Relaxed structures: P-62m NaO(0001) on P21/m V2O5(001)

2 cells of NaO(0001) on 3 of V2O5(001), with [11-20] along [100]; the film is strained by +2.3% and +0.7% in the plane and −0.5% along its normal. The learned potential PET-MAD placed the film on the substrate, for up to three pairs of terminations. DFT then relaxed up to 6 Å on each side of the interface, with the rest of the substrate held and the rest of the film rigid, and the same atoms of each slab alone.

The interface (60 Na, 150 O and 36 V atoms), relaxed in r2SCAN+rVV10:
246
Lattice="0 6.2482 0 -10.6471 0 0 0 0 60.48" pbc="T T F"
O -7.982 1.88 7.744
O -4.433 1.88 7.744
O -0.884 1.88 7.744
O -7.987 5.883 9.126
O -4.438 5.883 9.126
O -0.889 5.883 9.126
V -7.984 1.484 9.248
V -4.435 1.484 9.248
V -0.886 1.484 9.248
O -9.762 1.509 9.86
O -6.213 1.509 9.86
O -2.664 1.509 9.86
O -7.988 3.382 9.99
O -4.439 3.382 9.99
O -0.889 3.382 9.99
V -7.988 4.907 10.546
V -4.439 4.907 10.546
V -0.89 4.907 10.546
O -9.762 5.21 11.007
O -6.213 5.21 11.007
O -2.664 5.21 11.007
O -7.989 0.82 11.488
O -4.439 0.82 11.488
O -0.89 0.82 11.488
V -9.764 1.134 11.934
V -6.215 1.134 11.934
V -2.665 1.134 11.934
O -9.762 2.663 12.463
O -6.213 2.663 12.463
O -2.664 2.663 12.463
O -7.988 4.529 12.635
O -4.439 4.529 12.635
O -0.89 4.529 12.635
V -9.763 4.567 13.239
V -6.214 4.567 13.239
V -2.665 4.567 13.239
O -9.76 0.152 13.365
O -6.211 0.152 13.365
O -2.662 0.152 13.365
O -7.985 1.953 14.736
O -4.436 1.953 14.736
O -0.887 1.953 14.736
O -9.76 4.147 14.746
O -6.211 4.147 14.746
O -2.662 4.147 14.746
O -7.985 5.948 16.117
O -4.436 5.948 16.117
O -0.887 5.948 16.117
V -7.985 1.554 16.261
V -4.436 1.554 16.261
V -0.887 1.554 16.261
O -9.76 1.559 16.861
O -6.211 1.559 16.861
O -2.662 1.559 16.861
O -7.985 3.425 17.015
O -4.436 3.425 17.015
O -0.887 3.425 17.015
V -7.985 4.974 17.547
V -4.436 4.974 17.547
V -0.887 4.974 17.547
O -9.76 5.287 18.018
O -6.211 5.287 18.018
O -2.662 5.287 18.018
O -7.985 0.85 18.461
O -4.436 0.85 18.461
O -0.887 0.85 18.461
V -9.76 1.163 18.932
V -6.211 1.163 18.932
V -2.662 1.163 18.932
O -9.76 2.712 19.463
O -6.211 2.712 19.463
O -2.662 2.712 19.463
O -7.985 4.577 19.617
O -4.436 4.577 19.617
O -0.887 4.577 19.617
V -9.76 4.583 20.218
V -6.211 4.583 20.218
V -2.662 4.583 20.218
O -9.76 0.189 20.362
O -6.211 0.189 20.362
O -2.662 0.189 20.362
O -7.985 1.99 21.732
O -4.436 1.99 21.732
O -0.887 1.99 21.732
O -9.76 4.184 21.742
O -6.211 4.184 21.742
O -2.662 4.184 21.742
O -4.435 6.009 23.149
O -0.873 6.011 23.134
V -0.892 1.635 23.249
O -7.967 6.007 23.153
V -7.967 1.641 23.25
V -4.428 1.643 23.251
O -9.747 1.61 23.858
O -6.197 1.612 23.865
O -2.657 1.61 23.861
O -7.973 3.488 24.02
O -4.421 3.489 24.017
O -0.878 3.486 24.003
V -7.966 5.034 24.548
V -4.416 5.036 24.544
V -0.887 5.032 24.53
O -9.747 5.336 25.046
O -2.65 5.343 25.032
O -6.194 5.326 25.062
O -7.971 0.926 25.496
O -4.421 0.91 25.515
O -0.876 0.922 25.481
V -9.74 1.241 25.846
V -6.187 1.236 25.914
V -2.648 1.22 25.924
O -9.772 2.747 26.513
O -2.624 2.745 26.519
O -6.198 2.768 26.485
O -0.884 4.646 26.599
O -7.983 4.664 26.669
O -4.398 4.661 26.667
V -6.171 4.646 27.187
V -2.633 4.647 27.246
V -9.773 4.666 27.158
O -2.594 0.248 27.393
O -9.775 0.274 27.358
O -6.229 0.261 27.381
Na -0.336 1.973 28.583
O -6.177 4.248 28.731
O -9.868 4.296 28.726
O -2.53 4.186 28.773
Na -8.053 0.308 28.931
O -9.207 2.005 30.164
Na -7.304 3.136 30.296
O -10.201 1.091 30.571
O -8.013 5.362 30.838
O -6.971 0.07 30.897
Na -10.488 5.095 30.864
O -2.012 5.724 31.716
O -5.583 2.935 31.78
Na -4.889 0.861 31.868
Na -3.527 4.06 31.957
Na -8.525 1.118 32.214
Na -1.09 1.483 32.218
Na -6.654 4.733 32.483
O -6.539 2.442 32.84
O -1.108 5.479 32.846
O -2.894 2.346 33.514
O -4.789 5.478 33.584
O -10.056 2.241 33.66
O -8.248 5.579 33.784
Na -2.799 0.143 34.191
Na -4.881 3.252 34.256
Na -8.2 3.355 34.31
Na -1.136 3.634 34.257
Na -10.25 0.103 34.373
Na -6.473 0.579 34.393
O -2.912 2.345 35.043
O -4.74 5.477 35.107
O -10.066 2.328 35.167
O -8.267 5.513 35.282
O -6.507 2.365 35.792
O -1.184 5.49 35.792
Na -8.438 1.223 36.556
Na -4.577 1.228 36.556
Na -1.18 1.509 36.556
Na -3.114 4.347 36.556
Na -9.9 4.352 36.556
Na -6.504 4.633 36.556
O -6.506 2.365 37.32
O -1.183 5.489 37.32
O -10.055 2.359 37.972
O -2.956 2.358 37.972
O -8.279 5.482 37.972
O -4.732 5.483 37.972
Na -10.22 0.189 38.744
Na -2.794 0.192 38.745
Na -6.506 0.48 38.744
Na -8.117 3.317 38.745
Na -4.897 3.313 38.744
Na -1.183 3.604 38.744
O -10.057 2.358 39.516
O -2.957 2.36 39.516
O -8.281 5.484 39.516
O -4.733 5.482 39.516
O -6.507 2.365 40.167
O -1.184 5.49 40.167
Na -8.438 1.223 40.932
Na -4.577 1.228 40.932
Na -1.18 1.509 40.931
Na -3.114 4.347 40.932
Na -9.9 4.352 40.932
Na -6.504 4.633 40.931
O -6.506 2.365 41.696
O -1.183 5.489 41.696
O -10.055 2.359 42.348
O -2.956 2.358 42.348
O -8.279 5.482 42.348
O -4.732 5.483 42.348
Na -10.22 0.189 43.119
Na -2.794 0.192 43.121
Na -6.506 0.48 43.12
Na -8.117 3.317 43.121
Na -4.897 3.313 43.119
Na -1.183 3.604 43.12
O -10.057 2.358 43.892
O -2.957 2.36 43.892
O -8.281 5.484 43.892
O -4.733 5.482 43.892
O -6.507 2.365 44.543
O -1.184 5.49 44.543
Na -8.438 1.223 45.308
Na -4.577 1.228 45.308
Na -1.18 1.509 45.307
Na -3.114 4.347 45.308
Na -9.9 4.352 45.308
Na -6.504 4.633 45.307
O -6.506 2.365 46.072
O -1.183 5.489 46.072
O -2.931 2.343 46.64
O -4.734 5.45 46.748
O -10.035 2.41 46.825
O -8.334 5.499 46.778
Na -10.271 0.235 47.487
Na -2.797 0.174 47.457
Na -4.878 3.289 47.498
Na -1.213 3.649 47.458
Na -6.517 0.379 47.563
Na -8.038 3.357 47.58
O -2.949 2.354 48.171
O -4.69 5.417 48.284
O -8.374 5.504 48.313
O -10.064 2.429 48.361
O -1.2 5.59 48.906
O -6.482 2.264 48.96
Na -4.524 1.13 49.515
Na -8.502 1.19 49.541
Na -1.275 1.645 49.555
Na -9.991 4.42 49.595
Na -2.865 4.368 49.879
Na -5.765 4.207 50.14
O -6.832 2.255 50.448
O -0.83 5.867 50.369
O -3.72 2.521 51.056
O -2.227 2.746 51.349
O -4.384 5.681 51.253
Na -2.48 0.589 51.823
Na -5.489 1.315 51.989
Na -3.475 3.964 52.67
O -4.294 5.936 52.773

The strained slab of P-62m NaO(0001) alone (60 Na and 60 O atoms), relaxed in r2SCAN+rVV10:
120
Lattice="0 6.2482 0 -10.6471 0 0 0 0 38.4" pbc="T T F"
O -9.565 2.783 7.338
Na -8.77 0.806 7.439
Na -0.113 4.404 8.106
Na -7.769 3.696 8.296
O -7.478 5.866 8.757
O -9.678 2.517 8.853
O -8.96 5.592 9.054
O -1.41 5.315 9.689
O -6.136 2.733 9.769
Na -0.393 1.055 9.995
Na -8.154 1.236 10.225
Na -4.651 1.289 10.527
Na -9.858 4.242 10.588
Na -3.14 4.307 10.578
Na -6.603 4.758 10.568
O -6.496 2.452 11.229
O -1.145 5.394 11.189
O -3.034 2.377 11.828
O -4.725 5.542 11.777
O -9.999 2.284 11.851
O -8.266 5.461 11.964
Na -10.19 0.152 12.637
Na -2.695 0.229 12.553
Na -4.934 3.356 12.646
Na -1.171 3.5 12.573
Na -6.522 0.521 12.66
Na -8.101 3.279 12.662
O -4.692 5.531 13.313
O -10.039 2.314 13.389
O -2.989 2.369 13.364
O -8.234 5.458 13.493
O -6.485 2.356 14.063
O -1.161 5.48 14.063
Na -8.415 1.214 14.828
Na -4.554 1.218 14.828
Na -1.157 1.499 14.827
Na -9.877 4.342 14.828
Na -3.091 4.338 14.828
Na -6.481 4.623 14.827
O -6.483 2.355 15.592
O -1.16 5.479 15.592
O -10.032 2.349 16.243
O -2.933 2.349 16.243
O -8.256 5.473 16.243
O -4.709 5.473 16.243
Na -10.197 0.179 17.015
Na -2.771 0.183 17.016
Na -6.483 0.47 17.015
Na -8.095 3.307 17.016
Na -4.874 3.303 17.015
Na -1.16 3.594 17.015
O -10.034 2.348 17.788
O -2.934 2.35 17.788
O -8.258 5.474 17.788
O -4.71 5.473 17.788
O -6.485 2.356 18.439
O -1.161 5.48 18.439
Na -8.415 1.214 19.203
Na -4.554 1.218 19.204
Na -1.157 1.499 19.203
Na -9.877 4.342 19.204
Na -3.091 4.338 19.203
Na -6.481 4.623 19.203
O -6.483 2.355 19.967
O -1.16 5.479 19.967
O -10.032 2.349 20.619
O -2.933 2.349 20.619
O -8.256 5.473 20.619
O -4.709 5.473 20.619
Na -10.197 0.179 21.391
Na -2.771 0.183 21.392
Na -6.483 0.47 21.391
Na -8.095 3.307 21.392
Na -4.874 3.303 21.391
Na -1.16 3.594 21.391
O -10.034 2.348 22.164
O -2.934 2.35 22.163
O -8.258 5.474 22.163
O -4.71 5.473 22.164
O -6.485 2.356 22.815
O -1.161 5.48 22.815
Na -8.415 1.214 23.579
Na -4.554 1.218 23.579
Na -1.157 1.499 23.579
Na -9.877 4.342 23.579
Na -3.091 4.338 23.579
Na -6.481 4.623 23.579
O -6.483 2.355 24.343
O -1.16 5.479 24.343
O -2.908 2.333 24.911
O -4.711 5.44 25.019
O -8.311 5.489 25.049
O -10.012 2.4 25.096
Na -2.774 0.164 25.728
Na -1.19 3.639 25.729
Na -10.248 0.225 25.759
Na -6.494 0.369 25.835
Na -4.855 3.279 25.769
Na -8.015 3.348 25.852
O -2.926 2.344 26.442
O -10.041 2.419 26.632
O -4.667 5.407 26.556
O -8.351 5.494 26.585
O -6.459 2.255 27.232
O -1.177 5.58 27.178
Na -4.501 1.12 27.787
Na -8.479 1.18 27.812
Na -1.252 1.636 27.826
Na -9.968 4.41 27.866
Na -2.842 4.359 28.151
Na -5.742 4.198 28.411
O -0.807 5.857 28.64
O -6.809 2.245 28.72
O -3.697 2.511 29.327
O -4.361 5.671 29.525
O -2.204 2.736 29.62
Na -2.457 0.58 30.094
Na -5.466 1.305 30.26
Na -3.453 3.955 30.941
O -4.271 5.926 31.045
